Relaxed structures: C2/c Lu2SiO5(11-1) on Fm-3m Mg2Si(111)

1 cell of Lu2SiO5(11-1) on 4 of Mg2Si(111), with [1-10] along [1-21]; the film is strained by −0.4% and −4.2% in the plane and +1.7% along its normal. The learned potential PET-MAD placed the film on the substrate, for up to three pairs of terminations. DFT then relaxed up to 6 Å on each side of the interface, with the rest of the substrate held and the rest of the film rigid, and the same atoms of each slab alone.

The interface (32 Lu, 56 Mg, 80 O and 44 Si atoms), relaxed in r2SCAN+rVV10:
212
Lattice="0 7.7426 0 -8.9404 0 0 0 0 60.48" pbc="T T F"
Mg -4.47 2.584 6.729
Mg 0 2.584 6.729
Mg -6.705 6.455 6.729
Mg -2.235 6.455 6.729
Si -4.47 0.001 7.408
Si 0 0.001 7.408
Si -6.705 3.872 7.408
Si -2.235 3.872 7.408
Mg -6.704 1.291 8.399
Mg -2.234 1.291 8.399
Mg -8.939 5.162 8.399
Mg -4.469 5.162 8.399
Mg -8.939 0.001 10.178
Mg -4.469 0.001 10.178
Mg -6.704 3.872 10.178
Mg -2.234 3.872 10.178
Si -6.705 1.291 11.111
Si -2.235 1.291 11.111
Si -4.47 5.162 11.111
Si 0.001 5.162 11.111
Mg -4.47 2.581 12.007
Mg 0 2.581 12.007
Mg -6.705 6.452 12.007
Mg -2.235 6.452 12.007
Mg -6.705 1.29 13.832
Mg -2.235 1.29 13.832
Mg -4.47 5.162 13.832
Mg 0 5.162 13.832
Si -4.47 2.581 14.744
Si 0 2.581 14.744
Si -6.705 6.452 14.744
Si -2.235 6.452 14.744
Mg -4.47 0 15.657
Mg 0 0 15.657
Mg -6.705 3.871 15.657
Mg -2.235 3.871 15.657
Mg -4.47 2.581 17.482
Mg 0 2.581 17.482
Mg -6.705 6.452 17.482
Mg -2.235 6.452 17.482
Si -4.47 0 18.394
Si 0 0 18.394
Si -6.705 3.871 18.394
Si -2.235 3.871 18.394
Mg -6.705 1.29 19.307
Mg -2.235 1.29 19.307
Mg -4.47 5.162 19.307
Mg 0 5.162 19.307
Mg -4.47 0 21.131
Mg 0 0 21.131
Mg -6.705 3.871 21.131
Mg -2.235 3.871 21.131
Si -6.705 1.29 22.044
Si -2.235 1.29 22.044
Si -4.47 5.162 22.044
Si 0 5.162 22.044
Mg -4.47 2.581 22.956
Mg 0 2.581 22.956
Mg -6.705 6.452 22.956
Mg -2.235 6.452 22.956
Mg -6.705 1.29 24.781
Mg -2.235 1.29 24.781
Mg -4.47 5.162 24.781
Mg 0 5.162 24.781
Si -4.486 2.604 25.64
Si -2.205 6.432 25.676
Si -6.719 6.457 25.72
Si -8.922 2.572 25.755
Mg -4.469 0.006 26.522
Mg -2.219 3.83 26.631
Mg -6.713 3.92 26.654
Mg -8.916 7.733 26.669
Mg -4.45 2.567 28.303
Mg -2.281 6.533 28.346
Mg -8.877 2.463 28.571
Mg -6.644 6.601 28.583
Si -4.397 0.038 29.159
Si -2.329 3.72 29.384
Si -6.638 3.951 29.439
Si -8.916 0.006 29.541
Mg -0.237 5.145 29.806
Mg -2.309 1.172 30.344
Mg -4.239 5.307 30.345
Mg -5.715 1.707 30.821
O -0.476 5.096 31.789
O -5.044 0.27 32.099
Lu -7.403 4.495 32.114
O -2.359 0.355 32.317
O -3.541 5.698 32.302
Lu -0.386 7.177 32.389
O -6.088 2.826 32.656
Si -3.714 7.275 32.687
Lu -1.995 4.299 33.113
O -7.415 6.314 33.145
O -8.402 1.097 33.515
Lu -6.394 0.336 33.68
O -3.723 3.214 33.837
O -8.371 3.755 33.902
Si -5.305 3.266 34.017
O -1.058 6.021 34.291
O -4.07 7.394 34.318
Si -8.876 2.319 34.468
O -1.523 2.515 34.492
O -5.78 4.633 34.748
O -5.554 1.977 35.018
Lu -3.297 1.533 35.333
Lu -7.797 5.376 35.266
O -6.695 7.175 35.607
Si -1.546 6.33 35.83
O -8.299 2.162 35.982
O -1.722 0.166 36.106
O -2.84 5.403 36.111
Lu -4.798 6.204 36.09
Lu -6.504 1.21 36.781
O -0.403 5.675 36.786
O -4.52 0.358 37.014
O -2.834 2.462 37.214
O -7.008 4.869 37.367
Lu -0.829 1.635 37.505
O -8.014 0.521 38.132
O -5.67 2.711 38.064
Lu -2.591 4.394 38.074
O -4.578 5.22 38.076
Si -5.865 4.276 38.33
O -0.689 3.412 38.671
Lu -4.066 1.361 38.828
Lu -8.557 5.211 38.918
O -1.64 6.027 39.183
O -1.709 0.936 39.387
O -5.914 0.513 39.649
Si -7.506 0.566 39.669
O -3.236 3.257 39.89
O -6.391 4.565 39.857
O -3.714 7.311 40.104
Si -2.122 7.255 40.081
O -7.922 6.886 40.363
O -7.991 1.796 40.564
Lu -1.069 2.61 40.831
Lu -5.56 6.459 40.921
O -8.936 4.409 41.074
Si -3.76 3.544 41.418
O -1.611 7.3 41.618
O -5.046 2.6 41.673
Lu -7.034 3.425 41.673
O -3.958 5.108 41.683
Lu -8.797 6.181 42.244
O -2.619 2.954 42.383
O -6.787 5.351 42.54
O -5.109 7.42 42.769
O -0.336 2.081 42.925
Lu -3.098 6.591 43.063
Lu -4.86 1.607 43.632
O -6.847 2.432 43.634
O -7.938 7.666 43.622
O -1.342 5.476 43.69
Si -8.134 1.489 43.888
O -2.957 0.624 44.229
Lu -6.335 6.316 44.386
Lu -1.886 2.424 44.476
O -3.909 3.24 44.741
O -3.978 5.891 44.945
O -8.183 5.468 45.207
Si -0.834 5.521 45.227
O -5.504 0.469 45.448
O -8.659 1.777 45.415
Si -4.39 4.468 45.639
O -5.982 4.523 45.662
O -1.251 4.098 45.921
O -1.319 6.751 46.122
Lu -3.338 7.565 46.389
Lu -7.829 3.672 46.479
O -2.265 1.621 46.632
Si -6.029 0.756 46.976
Lu -0.362 0.637 47.231
O -6.226 2.321 47.241
O -3.88 4.513 47.176
O -7.315 7.556 47.231
Lu -2.126 3.393 47.802
O -4.888 0.166 47.941
O -0.115 2.564 48.098
O -7.362 4.673 48.321
O -2.516 7.14 48.445
Lu -5.399 3.806 48.619
O -1.227 4.89 49.196
O -0.098 7.383 49.233
O -3.64 2.795 49.343
Lu -7.05 6.581 49.251
Si -1.402 6.461 49.399
O -5.123 5.585 49.8
Lu -4.087 7.426 50.007
Lu -8.593 3.52 50.084
O -6.295 3.049 50.47
O -6.084 0.394 50.575
O -1.465 2.46 50.609
Si -3.024 2.736 50.842
O -2.012 6.802 50.884
O -7.635 5.398 50.988
Si -6.571 1.708 51.409
O -3.445 1.283 51.481
O -8.167 1.74 51.509
O -3.415 3.927 51.863
Lu -5.524 4.715 51.871
Lu -1.052 0.793 52.063
O -4.337 6.435 52.323
O -0.514 4.354 52.484
Si -8.232 5.434 52.553
Lu -2.206 5.72 52.706
O -5.814 1.962 52.806
O -0.072 6.819 52.815
Lu -4.315 0.499 53.241
O -6.914 5.129 53.403
O -2.351 0.038 53.673

The strained slab of C2/c Lu2SiO5(11-1) alone (32 Lu, 80 O and 16 Si atoms), relaxed in r2SCAN+rVV10:
128
Lattice="0 7.7426 0 -8.9404 0 0 0 0 35.84" pbc="T T F"
O -0.527 5.015 7.022
O -4.9 7.691 7.242
Lu -7.512 4.559 7.396
O -6.033 3.099 7.837
O -2.806 5.97 7.833
Lu -0.668 7.066 7.916
O -2.33 0.681 8.128
Si -3.574 7.368 8.078
O -7.482 6.371 8.282
Lu -1.835 4.282 8.61
O -8.396 1.119 8.744
Lu -6.293 0.329 8.77
O -3.659 3.313 9.129
Si -5.261 3.352 9.227
O -8.376 3.786 9.154
O -4.173 7.423 9.64
O -0.842 6.018 9.73
Si -8.801 2.315 9.762
O -1.425 2.577 9.986
O -5.745 4.678 10.045
O -5.535 2.001 10.155
Lu -3.244 1.541 10.543
Lu -7.731 5.386 10.605
O -6.683 7.207 10.793
Si -1.474 6.352 11.21
O -8.185 2.215 11.258
O -1.671 0.181 11.409
O -2.783 5.429 11.359
Lu -4.77 6.234 11.358
Lu -6.429 1.235 11.99
O -0.354 5.673 12.156
O -4.478 0.385 12.273
O -2.789 2.476 12.486
O -6.944 4.891 12.635
Lu -0.766 1.658 12.773
O -5.606 2.734 13.332
Lu -2.528 4.417 13.342
O -4.515 5.242 13.344
O -7.95 0.543 13.4
Si -5.802 4.299 13.598
O -0.625 3.434 13.939
Lu -4.003 1.384 14.096
Lu -8.494 5.234 14.186
O -1.577 6.05 14.451
O -1.645 0.959 14.655
O -5.851 0.535 14.917
Si -7.443 0.588 14.937
O -6.327 4.587 15.125
O -3.172 3.279 15.158
Si -2.058 7.278 15.349
O -3.65 7.333 15.372
O -7.859 6.908 15.631
O -7.928 1.818 15.832
Lu -1.006 2.633 16.099
Lu -5.497 6.482 16.189
O -8.873 4.431 16.342
Si -3.696 3.566 16.686
O -4.983 2.623 16.941
Lu -6.97 3.447 16.941
O -1.548 7.323 16.886
O -3.894 5.13 16.951
Lu -8.734 6.203 17.512
O -2.556 2.976 17.651
O -6.723 5.374 17.808
O -5.045 7.442 18.037
O -0.272 2.104 18.193
Lu -3.034 6.613 18.331
Lu -4.796 1.629 18.9
O -6.783 2.455 18.902
O -7.875 7.689 18.89
O -1.278 5.498 18.958
Si -8.071 1.511 19.156
O -2.894 0.647 19.497
Lu -1.822 2.446 19.744
Lu -6.271 6.339 19.654
O -3.845 3.262 20.009
O -3.914 5.914 20.213
O -8.119 5.491 20.475
Si -0.771 5.543 20.495
O -5.441 0.492 20.716
O -8.596 1.8 20.683
O -5.919 4.545 20.93
Si -4.327 4.49 20.907
O -1.187 4.121 21.189
O -1.256 6.773 21.39
Lu -7.765 3.694 21.747
Lu -3.275 7.588 21.657
O -2.201 1.643 21.9
Si -5.965 0.778 22.244
O -3.816 4.535 22.444
Lu -0.299 0.659 22.499
O -6.163 2.343 22.509
O -7.251 7.578 22.499
Lu -2.062 3.415 23.07
O -4.824 0.189 23.209
O -0.051 2.586 23.366
O -7.298 4.696 23.589
O -2.452 7.163 23.713
Lu -5.335 3.829 23.887
O -1.163 4.912 24.464
Lu -6.986 6.604 24.519
O -0.034 7.406 24.501
O -3.576 2.818 24.611
Si -1.339 6.484 24.667
O -5.059 5.607 25.068
Lu -4.024 7.448 25.275
Lu -8.529 3.542 25.352
O -6.231 3.071 25.738
O -6.02 0.416 25.843
O -1.402 2.483 25.878
Si -2.96 2.759 26.11
O -1.948 6.825 26.152
O -7.572 5.421 26.256
O -3.381 1.306 26.749
Si -6.507 1.73 26.677
O -8.104 1.763 26.777
O -3.352 3.95 27.131
Lu -5.46 4.738 27.139
Lu -0.989 0.815 27.331
O -4.274 6.457 27.591
O -0.451 4.377 27.752
Si -8.169 5.457 27.821
Lu -2.142 5.742 27.974
O -5.751 1.984 28.074
O -0.009 6.841 28.082
Lu -4.252 0.522 28.509
O -6.851 5.152 28.671
O -2.287 0.061 28.941
